Relaxed structures from a DFT study of an O vacancy near the interface of amorphous Al2O3 on amorphous InGa3Zn2O8

They can include metastable forms and reference structures, such as a clean host or a free molecule. Learned potentials proposed many of the starting structures, and made any amorphous part.

A periodic cell (Al52Ga30In10O157Zn20), relaxed in r2SCAN:
269
Lattice="11 0 0 0 11 0 0 0 25.3497" pbc="T T T"
Ga 8.304 3.997 0.188
O 7.88 9.351 0.231
O 0.297 9.851 0.311
In 2.545 3.804 0.398
Zn 7.592 0.323 0.727
Zn 3.604 0.566 0.679
O 5.536 7.147 0.692
Ga 5.512 5.202 0.985
Ga 3.425 7.285 1.045
Ga 9.588 9.07 0.985
O 5.753 3.185 1.172
O 3.645 5.393 1.171
O 1.494 7.636 1.239
O 8.848 5.505 1.26
In 10.917 6.143 1.299
Zn 10.747 2.837 1.494
O 8.813 2.87 1.549
O 0.277 1 1.713
O 2.965 2.201 1.651
O 3.304 9.957 1.68
Zn 1.434 9.665 1.938
O 8.993 10.555 2.145
O 6.32 0.409 2.206
O 9.972 7.815 2.423
O 0.364 4.365 2.535
Ga 6.105 2.156 2.616
O 5.981 5.475 2.818
Zn 8.395 6.637 2.902
O 3.886 7.691 2.857
O 7.183 8.097 2.922
Zn 8.504 3.975 3.086
Ga 10.284 0.413 3.197
Ga 2.944 1.924 3.435
Ga 5.629 7.261 3.372
Ga 3.86 9.693 3.414
In 7.316 10.072 3.51
O 0.427 9.942 3.632
O 4.685 2.587 3.837
O 7.337 2.613 3.912
Zn 4.68 4.644 3.945
Ga 0.062 8.034 4.015
O 2.981 0.248 4.073
O 10.122 2.098 4.18
Ga 0.332 3.621 4.205
Zn 2.317 7.029 4.324
O 8.694 5.369 4.361
O 5.441 9.74 4.358
O 1.906 2.791 4.641
O 8.823 10.899 4.849
O 3.231 5.407 4.951
O 2.998 8.803 5.046
Zn 1.723 10.317 5.143
Ga 8.404 1.734 5.162
O 5.52 7.245 5.235
Ga 5.471 2.478 5.565
O 10.007 8.092 5.576
O 5.846 4.274 5.658
O 0.419 4.664 5.742
Ga 4.676 8.79 5.92
O 6.668 1.144 5.96
In 7.676 5.137 6.192
In 2.436 3.987 6.413
Zn 4.702 5.941 6.386
Zn 10.733 6.457 6.433
O 8.586 2.942 6.584
O 3.994 2.448 6.699
In 9.218 9.72 6.665
O 0.657 10.338 6.722
O 4.55 10.41 6.929
Zn 10.294 3.719 7.055
O 7.191 9.26 7.216
Ga 6.309 10.858 7.253
O 9.35 5.469 7.443
O 1.316 7.045 7.439
Zn 1.427 0.813 7.649
O 0.929 2.685 7.636
O 6.335 6.037 7.641
O 4.256 8.011 7.739
O 3.651 5.091 7.819
Ga 0.906 8.762 7.791
O 8.962 0.356 8.086
Ga 4.372 1.927 8.408
O 10.152 8.872 8.455
O 6.077 1.162 8.621
In 7.962 2.237 8.567
Ga 3.872 9.761 8.591
Zn 2.877 6.718 8.724
O 3.069 0.711 8.781
In 6.202 7.854 8.756
Ga 5.399 4.844 8.919
O 2.105 9.37 8.991
O 7.101 4.047 9.152
Zn 8.7 5.225 9.302
Ga 0.444 2.751 9.484
O 9.678 3.258 9.509
O 5.459 9.695 9.621
O 4.514 3.254 9.665
O 0.273 0.885 9.818
Ga 9.597 10.983 9.808
O 1.675 4.021 9.95
O 7.842 7.263 9.9
Ga 9.55 7.944 9.917
O 4.896 6.33 9.959
Zn 1.946 10.98 10.301
O 10.115 6.267 10.356
Zn 6.239 0.245 10.527
O 8.171 1.044 10.551
O 2.179 6.929 10.666
Ga 3.151 3.355 10.879
O 9.781 9.507 10.988
In 0.769 5.449 11.23
O 3.031 9.833 11.359
O 2.46 1.747 11.493
In 9.129 2.615 11.691
Zn 7.848 6.342 11.744
Ga 4.443 6.402 11.75
Ga 2.233 8.322 11.913
O 5.317 1.056 12.042
O 10.985 3.531 12.04
O 8.21 4.492 12.143
O 3.607 4.691 12.068
O 6.094 6.953 12.389
Zn 3.67 0.212 12.534
O 10.28 1.049 12.799
Ga 1.063 1.528 12.759
Ga 9.871 9.132 12.848
O 3.518 7.488 12.997
O 8.515 7.866 12.952
O 0.641 8.334 12.985
O 0.665 5.646 13.317
Ga 6.195 1.871 13.4
O 1.96 0.057 13.502
Ga 6.752 8.267 13.539
O 8.038 2.116 13.611
O 6.012 3.683 13.684
Al 0.153 4.053 13.83
Al 7.836 4.112 13.832
Zn 4.141 4.155 13.795
O 6.584 10.062 13.773
O 1.37 2.78 14.023
Al 0.726 7.08 14.284
O 9.734 10.03 14.447
Ga 9.46 0.945 14.577
O 9.542 4.02 14.587
O 7.516 5.628 14.789
Al 3.769 7.519 14.827
O 4.224 5.722 15.035
O 5.529 1.373 15.112
O 5.793 7.63 15.093
O 3.406 9.319 15.102
Al 2.039 10.484 15.139
O 2.116 6.831 15.281
O 10.359 7.296 15.338
Al 6.494 10.858 15.315
O 3.322 3.442 15.513
Al 5.901 5.807 15.631
Al 8.796 6.51 15.735
Al 1.516 2.514 15.806
O 8.089 0.384 15.907
O 10.577 1.91 15.874
O 0.852 4.297 15.868
Al 2.553 5.148 15.861
O 2.345 0.961 16.045
Al 9.988 9.01 15.96
O 0.721 9.667 16.042
O 8.301 8.234 16.09
Al 4.83 2.71 16.168
Al 9.871 3.576 16.377
O 5.866 4.137 16.481
O 5.778 9.818 16.518
Al 6.633 8.23 16.739
Al 4.114 9.372 16.745
O 9.054 5.193 16.927
O 8.169 2.879 16.952
O 4.116 7.658 17.026
O 6.752 6.386 17.176
Al 7.388 4.428 17.362
Al 8.054 1.218 17.475
O 2.657 5.311 17.609
O 4.4 1.959 17.663
O 2.967 10.21 17.662
O 1.637 2.579 17.769
Al 1.217 9.636 17.775
Al 2.774 1.041 17.917
O 10.274 9.129 18.098
O 10.414 3.482 18.196
Al 2.947 6.983 18.158
O 1.487 7.968 18.233
O 6.628 0.62 18.325
Al 1.282 4.346 18.347
O 9.453 0.826 18.485
Al 0.017 1.815 18.536
O 6.936 8.551 18.465
O 0.989 0.227 18.584
O 0.212 5.742 18.59
Al 7.338 6.849 18.935
Al 9.557 5.07 18.96
Al 10.846 7.448 18.957
O 7.609 4.788 19.083
O 9.086 6.879 19.089
Al 5.232 1.561 19.209
Al 9.543 10.253 19.343
Al 6.466 10.069 19.388
O 3.494 0.947 19.669
O 4.815 9.349 19.662
O 3.537 6.805 19.793
O 6.074 2.91 20.121
O 1.963 4.25 20.075
O 6.04 6.439 20.079
O 8.052 10.075 20.229
O 0.554 1.904 20.256
Al 1.069 0.154 20.483
Al 6.232 4.7 20.515
O 5.811 0.463 20.616
O 2.188 9.745 20.59
O 9.875 4.704 20.686
O 0.285 7.503 20.678
Al 4.989 7.827 20.658
Al 3.866 10.474 20.673
Al 3.025 5.494 20.832
O 10.528 10.317 20.773
Al 1.387 3.037 21.254
O 4.452 4.575 21.362
Al 6.669 1.812 21.474
Al 0.127 5.843 21.546
Al 1.82 8.153 21.548
O 6.345 8.559 21.617
O 1.888 6.248 21.945
O 3.671 8.211 21.907
Al 7.703 9.541 21.888
O 8.347 2.329 21.99
O 7.267 4.88 22.024
Al 8.947 4.211 22.148
O 2.762 2.431 22.247
O 1.09 0.39 22.281
O 0.508 3.996 22.412
O 4.005 10.922 22.477
Al 4.216 3.368 22.637
Al 10.714 10.151 22.595
O 9.188 9.033 22.72
O 7.187 0.06 22.84
O 5.707 2.438 22.828
O 9.868 6.052 22.777
Al 2.568 0.804 23.049
O 0.899 8.808 23.062
Al 6.625 5.777 23.426
O 5.042 6.362 23.367
Al 8.507 1.292 23.457
Al 4.264 7.882 23.514
Al 5.46 10.767 23.524
Al 9.306 7.469 23.582
O 10.02 0.428 23.882
O 9.309 3.822 23.955
Al 0.077 3.961 24.078
O 7.632 7.101 24.064
O 5.444 9.115 24.165
O 4.101 3.455 24.395
O 2.155 0.512 24.701
O 2.931 7.956 24.667
O 7.556 1.867 24.829
Al 5.753 2.553 24.754
O 6.658 4.593 24.804
Al 1.119 8.342 24.814
O 5.15 0.833 24.892
O 0.554 2.545 25.016
O 10.324 7.664 25.031
O 0.933 5.083 25.126
Al 6.639 8.184 25.116
Al 0.443 0.697 25.226

A periodic cell (Al52Ga30In10O157Zn20, charge +2), relaxed in HSE06:
269
Lattice="11 0 0 0 11 0 0 0 25.3497" pbc="T T T"
Ga 8.329 3.889 0.191
O 7.824 9.397 0.289
O 0.25 9.887 0.294
In 2.556 3.865 0.36
Zn 7.07 0.242 0.452
Zn 3.567 0.635 0.627
O 5.677 7.134 0.693
Ga 9.566 9.052 0.862
Ga 5.553 5.248 0.972
Ga 3.41 7.299 1.041
O 3.681 5.431 1.136
O 8.882 5.471 1.111
In 10.893 6.18 1.117
O 5.768 3.188 1.184
O 1.478 7.67 1.211
Zn 10.884 2.941 1.511
O 8.953 2.856 1.605
O 0.217 1.046 1.657
O 2.921 2.251 1.663
O 3.196 10.134 1.747
Zn 1.385 9.608 1.914
O 6.334 0.4 2.227
O 0.625 4.547 2.342
O 9.896 7.729 2.272
O 9.123 10.175 2.538
Ga 6.069 2.156 2.624
O 4.007 7.859 2.721
O 5.943 5.503 2.842
Zn 8.243 6.354 2.756
Ga 10.316 0.518 3.13
O 7.256 7.966 3.229
Zn 8.733 3.631 3.307
Ga 2.894 1.828 3.428
Ga 3.771 9.649 3.422
Ga 5.583 7.268 3.458
In 7.162 10.012 3.522
O 0.404 9.98 3.625
O 4.621 2.567 3.837
Ga 9.948 8.789 3.761
Zn 4.613 4.639 3.896
O 7.245 2.495 3.993
Ga 1.303 4.465 3.983
O 2.955 0.212 4.194
O 9.915 1.882 4.323
O 8.682 5.215 4.321
O 5.344 9.651 4.401
O 2.887 5.287 4.531
O 1.82 2.781 4.569
O 8.505 10.664 5.047
O 2.91 8.731 5.1
Ga 8.197 1.491 5.248
Zn 1.636 10.233 5.168
O 5.162 7.131 5.3
O 9.737 8.112 5.4
Ga 5.389 2.45 5.554
O 5.803 4.261 5.63
O 0.403 4.687 5.602
Zn 2.526 6.887 5.593
Zn 10.513 2.967 5.974
Ga 4.612 8.805 5.983
O 6.506 1.115 6.095
In 7.724 4.904 6.157
Zn 10.462 6.395 6.248
In 2.298 3.785 6.521
O 8.618 2.809 6.573
Zn 4.846 5.745 6.592
O 0.505 10.325 6.685
O 3.979 2.503 6.764
In 9.037 9.575 6.782
O 1.128 7.202 6.864
O 4.46 10.373 7.011
O 7.014 9.171 7.264
O 3.153 5.41 7.399
O 9.145 5.635 7.378
Ga 6.207 10.813 7.421
O 0.862 2.496 7.456
Ga 0.822 8.749 7.698
Zn 1.416 0.592 7.782
O 6.293 5.861 7.838
O 4.208 7.984 7.898
O 8.867 0.215 8.195
O 10.095 8.653 8.368
Ga 4.391 1.939 8.456
In 8.055 2.176 8.598
O 6.086 1.211 8.702
Ga 3.813 9.745 8.704
In 6.181 7.836 8.816
O 3.097 0.736 8.86
Zn 3.051 6.627 8.935
O 1.987 9.452 8.878
Zn 8.922 5.102 9.21
Ga 0.424 2.739 9.289
Ga 5.717 4.794 9.287
O 7.292 3.943 9.405
O 9.712 3.2 9.559
O 4.445 3.402 9.571
O 5.476 9.745 9.608
O 0.283 0.871 9.718
Ga 9.598 0.001 9.912
O 1.643 3.984 9.861
Ga 9.503 7.917 9.927
O 7.779 7.332 9.989
O 4.841 6.243 10.061
O 10.093 6.242 10.342
Zn 1.939 0.05 10.384
Zn 6.276 0.256 10.597
O 8.202 1.058 10.62
O 2.071 6.921 10.625
Ga 3.102 3.373 10.866
O 9.838 9.478 10.972
In 0.717 5.399 11.244
O 3.023 9.784 11.287
O 2.462 1.761 11.495
In 9.171 2.656 11.732
Zn 7.895 6.342 11.784
Ga 4.487 6.354 11.896
Ga 2.216 8.288 11.906
O 5.321 1.053 12.078
O 0.02 3.558 12.095
O 3.606 4.656 12.086
O 8.24 4.5 12.189
O 6.124 6.938 12.437
Zn 3.706 0.131 12.542
O 10.313 1.062 12.792
Ga 1.091 1.546 12.797
Ga 9.896 9.129 12.863
O 3.504 7.487 12.999
O 8.529 7.89 12.953
O 0.654 8.336 12.99
O 0.678 5.669 13.318
Ga 6.22 1.869 13.429
O 1.994 0.046 13.484
O 8.062 2.118 13.627
Ga 6.782 8.273 13.579
O 6.029 3.682 13.675
Zn 4.147 4.104 13.824
O 6.583 10.066 13.788
Al 0.192 4.082 13.898
Al 7.852 4.115 13.865
O 1.41 2.792 14.04
Al 0.735 7.088 14.301
O 9.745 10.044 14.447
Ga 9.468 0.955 14.584
O 9.556 4.036 14.612
O 7.525 5.632 14.813
Al 3.773 7.526 14.864
O 4.235 5.725 15.015
O 5.548 1.381 15.131
O 5.802 7.636 15.106
O 3.429 9.333 15.088
Al 2.055 10.489 15.136
O 2.126 6.836 15.287
O 10.359 7.305 15.34
Al 6.507 10.861 15.332
O 3.343 3.447 15.536
Al 5.905 5.816 15.64
Al 1.534 2.527 15.82
O 0.877 4.318 15.837
Al 8.803 6.516 15.755
O 8.098 0.395 15.914
O 10.583 1.926 15.871
Al 2.573 5.156 15.863
O 2.349 0.966 16.037
Al 9.996 9.017 15.965
O 0.738 9.662 16.023
O 8.306 8.241 16.088
Al 4.846 2.714 16.19
Al 9.854 3.572 16.388
O 5.871 4.149 16.486
O 5.791 9.82 16.531
Al 4.125 9.382 16.738
Al 6.646 8.236 16.751
O 9.057 5.2 16.947
O 8.166 2.893 16.967
O 4.098 7.663 16.993
O 6.752 6.398 17.186
Al 7.386 4.445 17.371
Al 8.055 1.23 17.479
O 2.658 5.324 17.606
O 2.972 10.215 17.647
O 4.404 1.959 17.673
O 1.646 2.591 17.753
Al 1.224 9.641 17.754
Al 2.78 1.043 17.907
Al 2.945 6.995 18.147
O 10.278 9.141 18.071
O 10.434 3.497 18.18
O 1.489 7.982 18.24
O 6.632 0.637 18.337
Al 1.287 4.357 18.338
O 9.465 0.839 18.468
Al 0.027 1.823 18.506
O 6.939 8.557 18.476
O 0.998 0.233 18.558
O 0.224 5.754 18.597
Al 9.563 5.09 18.939
Al 7.347 6.857 18.941
Al 10.85 7.46 18.953
O 7.597 4.815 19.089
O 9.095 6.894 19.076
Al 5.233 1.57 19.216
Al 9.553 10.267 19.316
Al 6.475 10.085 19.389
O 3.496 0.95 19.667
O 4.821 9.375 19.651
O 3.566 6.821 19.773
O 6.057 2.94 20.12
O 1.989 4.263 20.054
O 6.072 6.48 20.123
O 0.573 1.911 20.22
O 8.067 10.097 20.213
Al 1.076 0.164 20.446
Al 6.243 4.729 20.518
O 5.83 0.489 20.635
O 2.188 9.752 20.582
O 9.872 4.715 20.659
O 0.274 7.513 20.678
Al 5.002 7.861 20.651
O 10.539 10.325 20.742
Al 3.854 10.477 20.653
Al 3.042 5.512 20.808
Al 1.407 3.041 21.21
O 4.463 4.609 21.381
Al 6.676 1.859 21.453
Al 0.145 5.828 21.502
Al 1.821 8.156 21.521
O 6.319 8.661 21.633
O 1.894 6.26 21.91
O 3.675 8.216 21.898
Al 7.717 9.596 21.872
O 8.346 2.353 21.961
O 7.279 4.882 22.03
Al 8.963 4.219 22.124
O 1.079 0.415 22.245
O 2.768 2.444 22.227
O 0.514 3.991 22.356
O 3.99 10.939 22.462
Al 4.218 3.372 22.616
Al 10.723 10.178 22.554
O 9.2 9.061 22.694
O 5.704 2.437 22.826
O 9.895 6.012 22.764
O 7.224 0.088 22.878
Al 2.551 0.823 23.006
O 0.916 8.842 23.038
Al 6.65 5.774 23.433
O 5.086 6.41 23.415
Al 5.47 10.778 23.432
Al 8.537 1.379 23.454
Al 9.336 7.469 23.483
Al 4.277 7.913 23.5
O 10.033 0.478 23.859
O 9.333 3.753 23.929
Al 0.096 3.974 24.016
O 7.674 7.124 24.005
O 5.453 9.153 24.164
O 4.101 3.435 24.385
O 2.14 0.528 24.66
Al 5.776 2.633 24.724
O 2.959 8.004 24.679
O 7.57 1.95 24.839
O 6.667 4.563 24.798
Al 1.143 8.398 24.773
O 5.246 0.81 24.902
O 10.331 7.71 24.944
O 0.601 2.598 25.011
O 0.975 5.128 25.003
Al 6.657 8.172 25.041
Al 0.422 0.745 25.169

A periodic cell (Al52Ga30In10O157Zn20, charge +2), relaxed in HSE06:
269
Lattice="11 0 0 0 11 0 0 0 25.3497" pbc="T T T"
Ga 8.354 3.882 0.205
In 2.569 3.867 0.349
O 7.855 9.401 0.292
O 0.262 9.897 0.298
Zn 7.092 0.231 0.456
Zn 3.579 0.66 0.631
Ga 5.588 5.233 0.939
O 5.853 7.184 0.929
Ga 9.579 9.057 0.908
O 3.723 5.465 1.049
Ga 3.296 7.278 1.013
O 8.897 5.471 1.121
In 10.884 6.172 1.123
O 5.77 3.146 1.174
O 1.45 7.68 1.235
Zn 10.905 2.944 1.519
O 8.974 2.847 1.61
O 0.235 1.045 1.653
O 2.921 2.277 1.664
O 3.241 10.125 1.733
Zn 1.404 9.685 1.914
O 6.332 0.353 2.221
O 9.927 7.729 2.317
O 0.62 4.552 2.364
O 9.148 10.174 2.547
Ga 6.098 2.117 2.614
O 3.936 7.801 2.704
O 6.01 5.434 2.791
Zn 8.331 6.332 2.819
Ga 10.324 0.532 3.134
Ga 5.681 7.26 3.114
Zn 8.75 3.593 3.336
O 7.34 7.966 3.304
Ga 2.914 1.909 3.441
Ga 3.81 9.79 3.43
O 0.429 10.007 3.623
In 7.2 10.02 3.559
O 4.67 2.528 3.839
Ga 10.005 8.785 3.818
Zn 4.772 4.574 3.931
O 7.282 2.429 3.971
Ga 1.29 4.442 4.011
O 2.94 0.282 4.175
O 9.946 1.896 4.329
O 8.694 5.173 4.348
O 2.953 5.199 4.353
Zn 3.047 7.048 4.39
O 5.36 9.666 4.389
O 1.824 2.782 4.612
O 2.895 8.818 4.98
O 5.026 7.104 5.075
O 8.576 10.643 5.052
Zn 1.631 10.312 5.173
Ga 8.241 1.48 5.269
O 9.913 8.109 5.476
Ga 5.417 2.418 5.578
O 5.829 4.231 5.642
O 0.487 4.713 5.66
Zn 10.511 3.029 6.03
Ga 4.59 8.778 5.965
O 6.547 1.079 6.086
In 7.738 4.949 6.212
Zn 10.671 6.4 6.447
Zn 4.788 5.847 6.514
O 8.633 2.812 6.571
In 2.338 3.791 6.576
O 3.981 2.424 6.74
O 0.563 10.316 6.718
In 9.03 9.544 6.806
O 4.449 10.384 6.962
O 7.002 9.141 7.225
O 1.276 7.107 7.286
O 9.225 5.624 7.397
Ga 6.203 10.784 7.411
O 0.854 2.517 7.479
O 3.413 5.144 7.619
O 6.306 5.934 7.705
Zn 1.417 0.627 7.802
O 4.211 7.982 7.765
Ga 0.834 8.764 7.766
O 8.851 0.218 8.18
O 10.091 8.72 8.42
Ga 4.394 1.927 8.453
In 8.028 2.177 8.592
Zn 2.732 6.685 8.647
Ga 3.811 9.743 8.65
O 6.082 1.18 8.689
In 6.145 7.806 8.819
O 3.099 0.731 8.857
O 2.014 9.458 8.942
Ga 5.601 4.816 9.117
O 7.219 3.984 9.213
Zn 8.879 5.118 9.225
Ga 0.388 2.744 9.313
O 9.668 3.203 9.575
O 4.476 3.347 9.607
O 5.46 9.729 9.565
O 0.272 0.871 9.725
O 1.624 3.978 9.858
Ga 9.496 7.915 9.948
Ga 9.585 10.99 9.896
O 4.911 6.283 10.001
O 7.779 7.319 9.968
Zn 1.955 0.05 10.389
O 10.081 6.24 10.363
Zn 6.254 0.247 10.581
O 8.187 1.049 10.612
O 2.087 6.917 10.589
Ga 3.098 3.374 10.845
O 9.813 9.483 10.987
In 0.735 5.414 11.229
O 3.025 9.794 11.329
O 2.452 1.769 11.497
In 9.158 2.643 11.731
Zn 7.855 6.33 11.762
Ga 4.474 6.369 11.803
Ga 2.212 8.279 11.871
O 5.319 1.039 12.078
O 0.004 3.564 12.079
O 3.6 4.672 12.051
O 8.205 4.483 12.172
O 6.101 6.943 12.427
Zn 3.7 0.135 12.562
O 10.306 1.076 12.804
Ga 1.086 1.558 12.793
Ga 9.885 9.116 12.863
O 3.495 7.467 12.97
O 8.521 7.872 12.955
O 0.65 8.333 12.977
O 0.686 5.664 13.313
Ga 6.209 1.87 13.422
O 1.98 0.068 13.496
O 8.052 2.121 13.633
Ga 6.771 8.268 13.562
O 6.013 3.677 13.693
Zn 4.139 4.138 13.794
O 6.585 10.06 13.789
Al 0.171 4.083 13.864
Al 7.838 4.111 13.858
O 1.388 2.807 14.044
Al 0.738 7.089 14.285
O 9.742 10.042 14.444
Ga 9.468 0.957 14.583
O 9.552 4.046 14.607
O 7.519 5.625 14.816
Al 3.768 7.519 14.818
O 4.23 5.727 15.017
O 5.543 1.377 15.127
O 5.798 7.636 15.1
O 3.417 9.326 15.075
Al 2.045 10.49 15.133
O 2.126 6.838 15.281
O 10.362 7.305 15.328
Al 6.508 10.863 15.326
O 3.334 3.453 15.522
Al 5.898 5.816 15.639
Al 8.807 6.513 15.738
Al 1.527 2.531 15.818
O 8.099 0.396 15.914
O 10.579 1.926 15.88
O 0.866 4.316 15.877
Al 2.569 5.158 15.862
O 2.343 0.967 16.04
Al 9.994 9.014 15.951
O 0.732 9.662 16.028
O 8.309 8.234 16.089
Al 4.842 2.722 16.172
Al 9.874 3.587 16.385
O 5.868 4.152 16.491
O 5.788 9.826 16.529
Al 6.639 8.235 16.738
Al 4.121 9.377 16.716
O 9.064 5.211 16.949
O 8.176 2.905 16.966
O 4.114 7.668 17.008
O 6.749 6.399 17.189
Al 7.389 4.453 17.364
Al 8.068 1.241 17.47
O 2.663 5.329 17.606
O 2.98 10.212 17.645
O 4.405 1.966 17.662
O 1.647 2.586 17.761
Al 1.227 9.639 17.754
Al 2.784 1.043 17.897
Al 2.955 6.999 18.146
O 10.283 9.138 18.086
O 10.435 3.499 18.193
O 1.496 7.982 18.247
O 6.641 0.656 18.335
Al 1.292 4.357 18.329
O 9.465 0.837 18.478
Al 0.031 1.823 18.511
O 6.942 8.567 18.463
O 1.005 0.227 18.567
O 0.233 5.753 18.627
Al 9.566 5.09 18.943
Al 7.353 6.867 18.928
Al 10.853 7.465 18.957
O 7.596 4.818 19.09
O 9.098 6.894 19.083
Al 5.234 1.59 19.204
Al 9.551 10.263 19.323
Al 6.484 10.103 19.357
O 3.503 0.96 19.661
O 4.848 9.381 19.683
O 3.576 6.825 19.775
O 6.038 2.962 20.13
O 2.016 4.255 20.051
O 6.09 6.499 20.133
O 0.581 1.908 20.227
O 8.056 10.074 20.22
Al 1.086 0.16 20.448
Al 6.258 4.747 20.517
O 5.832 0.506 20.629
O 2.216 9.754 20.604
O 9.861 4.721 20.673
O 0.272 7.527 20.685
Al 5.007 7.866 20.661
O 10.541 10.332 20.746
Al 3.877 10.504 20.652
Al 3.044 5.519 20.808
Al 1.421 3.041 21.207
Al 6.67 1.873 21.448
O 4.478 4.662 21.435
Al 0.14 5.836 21.497
Al 1.826 8.152 21.527
O 6.299 8.636 21.719
O 1.887 6.258 21.906
O 3.685 8.159 21.925
Al 7.709 9.578 21.882
O 8.341 2.354 21.966
O 7.277 4.898 22.046
Al 8.962 4.217 22.134
O 2.787 2.438 22.222
O 1.091 0.412 22.251
O 0.528 3.99 22.355
O 4.006 10.922 22.474
Al 4.229 3.375 22.62
Al 10.724 10.182 22.551
O 9.203 9.06 22.696
O 5.715 2.443 22.831
O 9.914 6.021 22.782
O 7.226 0.072 22.888
Al 2.565 0.818 23.008
O 0.91 8.844 23.04
Al 8.535 1.363 23.45
Al 5.483 10.752 23.449
Al 6.67 5.781 23.458
Al 9.349 7.478 23.497
Al 4.286 7.932 23.531
O 5.121 6.443 23.659
O 10.041 0.48 23.855
O 9.342 3.766 23.934
Al 0.105 3.991 24.013
O 7.694 7.124 24.031
O 5.452 9.149 24.237
O 4.115 3.428 24.387
O 2.151 0.539 24.666
Al 5.786 2.608 24.727
O 2.936 8.033 24.684
O 7.583 1.939 24.84
O 6.695 4.562 24.816
Al 1.114 8.422 24.774
O 5.254 0.802 24.902
O 0.608 2.612 25.009
O 0.991 5.139 25.012
O 10.334 7.72 24.966
Al 6.683 8.164 25.081
Al 0.427 0.76 25.161
